Relaxed surfaces of Sc3As2S (Immm)

Miller indices refer to the conventional cell with roughly a = 3.8 Å, b = 5.4 Å, c = 11.4 Å. A slab's termination, or an adsorbate's site, needn't be the most stable one. Unless it was free, the lattice is the bulk crystal's, which may come from another functional.

A (103) slab with H added as an adsorbate (6 As, 1 H, 3 S and 9 Sc atoms), relaxed in RPBE with the first 12 atoms held:
19
Lattice="5.4582 0 0 -2.7291 8.1759 0 0 0 20.3622" pbc="T T F"
As 2.729 0.009 6.043
As 2.729 5.431 6.004
S 0 2.694 6.227
Sc 0 5.435 6.305
Sc 2.729 2.714 6.351
Sc 2.729 8.165 6.387
As 2.729 2.71 8.947
As 0 5.441 8.915
Sc 2.729 5.451 8.904
Sc 0 8.164 8.931
S 2.729 8.164 8.931
Sc 0 2.701 8.959
Sc 2.729 8.153 11.499
Sc 2.729 2.717 11.578
S 2.729 5.457 11.578
As 2.729 0.009 11.756
As 0 2.667 11.791
Sc 0 5.436 11.764
H 0 5.409 13.599

A (103) slab with H added as an adsorbate (6 As, 1 H, 3 S and 9 Sc atoms), relaxed in RPBE with the first 12 atoms held:
19
Lattice="5.4582 0 0 -2.7291 8.1759 0 0 0 20.3622" pbc="T T F"
As 2.729 0.009 6.043
As 2.729 5.431 6.004
S 0 2.694 6.227
Sc 0 5.435 6.305
Sc 2.729 2.714 6.351
Sc 2.729 8.165 6.387
As 2.729 2.71 8.947
As 0 5.441 8.915
Sc 2.729 5.451 8.904
Sc 0 8.164 8.931
S 2.729 8.164 8.931
Sc 0 2.701 8.959
S 2.9 5.54 11.474
Sc -2.708 8.142 11.468
Sc 0.201 5.331 11.632
As -0.255 2.609 11.681
Sc 2.476 2.846 11.671
As 0.005 8.135 11.788
H 1.298 4.109 12.878

A (103) slab with OH added as an adsorbate (6 As, 1 H, 1 O, 3 S and 9 Sc atoms), relaxed in RPBE with the first 12 atoms held:
20
Lattice="5.4582 0 0 -2.7291 8.1759 0 0 0 20.3622" pbc="T T F"
As 2.729 0.009 6.043
As 2.729 5.431 6.004
S 0 2.694 6.227
Sc 0 5.435 6.305
Sc 2.729 2.714 6.351
Sc 2.729 8.165 6.387
As 2.729 2.71 8.947
As 0 5.441 8.915
Sc 2.729 5.451 8.904
Sc 0 8.164 8.931
S 2.729 8.164 8.931
Sc 0 2.701 8.959
Sc 2.73 8.15 11.479
Sc 2.729 2.715 11.557
S 2.73 5.458 11.581
As 2.73 0.017 11.737
As 0 2.657 11.783
Sc 0.002 5.435 12
O 0.002 5.405 13.879
H -0.006 4.886 14.691

A (103) slab with OH added as an adsorbate (6 As, 1 H, 1 O, 3 S and 9 Sc atoms), relaxed in RPBE with the first 12 atoms held:
20
Lattice="5.4582 0 0 -2.7291 8.1759 0 0 0 20.3622" pbc="T T F"
As 2.729 0.009 6.043
As 2.729 5.431 6.004
S 0 2.694 6.227
Sc 0 5.435 6.305
Sc 2.729 2.714 6.351
Sc 2.729 8.165 6.387
As 2.729 2.71 8.947
As 0 5.441 8.915
Sc 2.729 5.451 8.904
Sc 0 8.164 8.931
S 2.729 8.164 8.931
Sc 0 2.701 8.959
S 2.527 5.552 11.445
Sc 2.708 8.141 11.464
As 0.319 2.588 11.626
Sc -0.242 5.335 11.72
Sc 3.027 2.879 11.759
As -0.001 8.141 11.801
O -1.394 4.205 13.26
H -0.787 3.663 13.795

A (010) slab with H added as an adsorbate (12 As, 1 H, 6 S and 18 Sc atoms), relaxed in RPBE with the first 24 atoms held:
37
Lattice="7.714 0 0 0 11.5538 0 0 0 20.3582" pbc="T T F"
As 1.929 1.94 6.057
As 5.786 1.94 6.057
S 1.929 5.777 6.143
S 5.786 5.777 6.143
As 1.929 9.614 6.057
As 5.786 9.614 6.057
Sc 0 3.833 6.333
Sc 3.857 3.833 6.333
Sc 0 7.721 6.333
Sc 3.857 7.721 6.333
Sc 0 0 6.367
Sc 3.857 0 6.367
S 0 0 8.929
S 3.857 0 8.929
Sc 1.929 1.906 8.929
Sc 5.786 1.906 8.929
As 0 3.844 8.929
As 3.857 3.844 8.929
Sc 1.929 5.777 8.929
Sc 5.786 5.777 8.929
As 0 7.71 8.929
As 3.857 7.71 8.929
Sc 1.929 9.648 8.929
Sc 5.786 9.648 8.929
Sc 3.857 3.821 11.535
Sc 0 7.705 11.536
Sc 3.857 7.712 11.525
Sc 3.857 11.537 11.496
Sc 0 11.551 11.498
S 1.971 5.805 11.636
S 5.743 5.805 11.636
As 1.948 1.911 11.772
As 5.766 1.911 11.772
Sc 0 3.857 11.773
As 1.923 9.606 11.795
As 5.791 9.606 11.795
H 0 4.238 13.579

A (010) slab with H added as an adsorbate (12 As, 1 H, 6 S and 18 Sc atoms), relaxed in RPBE with the first 24 atoms held:
37
Lattice="7.714 0 0 0 11.5538 0 0 0 20.3582" pbc="T T F"
As 1.929 1.94 6.057
As 5.786 1.94 6.057
S 1.929 5.777 6.143
S 5.786 5.777 6.143
As 1.929 9.614 6.057
As 5.786 9.614 6.057
Sc 0 3.833 6.333
Sc 3.857 3.833 6.333
Sc 0 7.721 6.333
Sc 3.857 7.721 6.333
Sc 0 0 6.367
Sc 3.857 0 6.367
S 0 0 8.929
S 3.857 0 8.929
Sc 1.929 1.906 8.929
Sc 5.786 1.906 8.929
As 0 3.844 8.929
As 3.857 3.844 8.929
Sc 1.929 5.777 8.929
Sc 5.786 5.777 8.929
As 0 7.71 8.929
As 3.857 7.71 8.929
Sc 1.929 9.648 8.929
Sc 5.786 9.648 8.929
Sc 0 0 11.504
Sc 3.857 0 11.506
Sc 3.857 3.788 11.509
S 2.112 5.777 11.519
S 5.602 5.777 11.519
Sc 3.857 7.766 11.509
Sc 0 4.072 11.674
Sc 0 7.482 11.674
As 1.896 1.962 11.8
As 5.818 1.962 11.8
As 1.896 9.592 11.8
As 5.818 9.592 11.8
H 0 5.777 12.939

A (010) slab with OH added as an adsorbate (12 As, 1 H, 1 O, 6 S and 18 Sc atoms), relaxed in RPBE with the first 24 atoms held:
38
Lattice="7.714 0 0 0 11.5538 0 0 0 20.3582" pbc="T T F"
As 1.929 1.94 6.057
As 5.786 1.94 6.057
S 1.929 5.777 6.143
S 5.786 5.777 6.143
As 1.929 9.614 6.057
As 5.786 9.614 6.057
Sc 0 3.833 6.333
Sc 3.857 3.833 6.333
Sc 0 7.721 6.333
Sc 3.857 7.721 6.333
Sc 0 0 6.367
Sc 3.857 0 6.367
S 0 0 8.929
S 3.857 0 8.929
Sc 1.929 1.906 8.929
Sc 5.786 1.906 8.929
As 0 3.844 8.929
As 3.857 3.844 8.929
Sc 1.929 5.777 8.929
Sc 5.786 5.777 8.929
As 0 7.71 8.929
As 3.857 7.71 8.929
Sc 1.929 9.648 8.929
Sc 5.786 9.648 8.929
Sc 3.858 3.82 11.526
Sc 0 7.721 11.526
Sc 3.857 7.726 11.525
Sc 3.857 11.54 11.494
Sc 0 11.551 11.488
S 1.97 5.812 11.642
S 5.745 5.812 11.642
As 1.951 1.911 11.762
As 5.764 1.911 11.762
As 1.924 9.613 11.802
As 5.791 9.613 11.802
Sc 0.001 3.868 11.988
O 0.001 4.068 13.868
H 0 3.57 14.694

A (010) slab with OH added as an adsorbate (12 As, 1 H, 1 O, 6 S and 18 Sc atoms), relaxed in RPBE with the first 24 atoms held:
38
Lattice="7.714 0 0 0 11.5538 0 0 0 20.3582" pbc="T T F"
As 1.929 1.94 6.057
As 5.786 1.94 6.057
S 1.929 5.777 6.143
S 5.786 5.777 6.143
As 1.929 9.614 6.057
As 5.786 9.614 6.057
Sc 0 3.833 6.333
Sc 3.857 3.833 6.333
Sc 0 7.721 6.333
Sc 3.857 7.721 6.333
Sc 0 0 6.367
Sc 3.857 0 6.367
S 0 0 8.929
S 3.857 0 8.929
Sc 1.929 1.906 8.929
Sc 5.786 1.906 8.929
As 0 3.844 8.929
As 3.857 3.844 8.929
Sc 1.929 5.777 8.929
Sc 5.786 5.777 8.929
As 0 7.71 8.929
As 3.857 7.71 8.929
Sc 1.929 9.648 8.929
Sc 5.786 9.648 8.929
Sc 0 0 11.505
Sc 3.864 0 11.508
Sc 3.857 3.776 11.505
S 2.134 5.777 11.484
S 5.561 5.777 11.496
Sc 3.857 7.778 11.505
Sc 0.021 4.08 11.734
Sc 0.021 7.474 11.734
As 1.897 1.96 11.806
As 5.828 1.97 11.812
As 1.897 9.594 11.806
As 5.828 9.584 11.812
O 0.051 5.777 13.227
H 6.951 5.777 13.761

A (010) slab (12 As, 6 S and 18 Sc atoms), relaxed in RPBE with the first 24 atoms held:
36
Lattice="7.714 0 0 0 11.5538 0 0 0 20.3582" pbc="T T F"
As 1.929 1.94 6.057
As 5.786 1.94 6.057
S 1.929 5.777 6.143
S 5.786 5.777 6.143
As 1.929 9.614 6.057
As 5.786 9.614 6.057
Sc 0 3.833 6.333
Sc 3.857 3.833 6.333
Sc 0 7.721 6.333
Sc 3.857 7.721 6.333
Sc 0 0 6.367
Sc 3.857 0 6.367
S 0 0 8.929
S 3.857 0 8.929
Sc 1.929 1.906 8.929
Sc 5.786 1.906 8.929
As 0 3.844 8.929
As 3.857 3.844 8.929
Sc 1.929 5.777 8.929
Sc 5.786 5.777 8.929
As 0 7.71 8.929
As 3.857 7.71 8.929
Sc 1.929 9.648 8.929
Sc 5.786 9.648 8.929
Sc 0 0.012 11.491
Sc 3.857 0.012 11.49
Sc 0.001 3.844 11.52
Sc 3.858 3.842 11.523
Sc 0 7.736 11.524
Sc 3.857 7.737 11.524
S 1.931 5.792 11.705
S 5.784 5.792 11.705
As 1.93 1.951 11.802
As 5.785 1.951 11.803
As 1.929 9.628 11.812
As 5.786 9.628 11.811
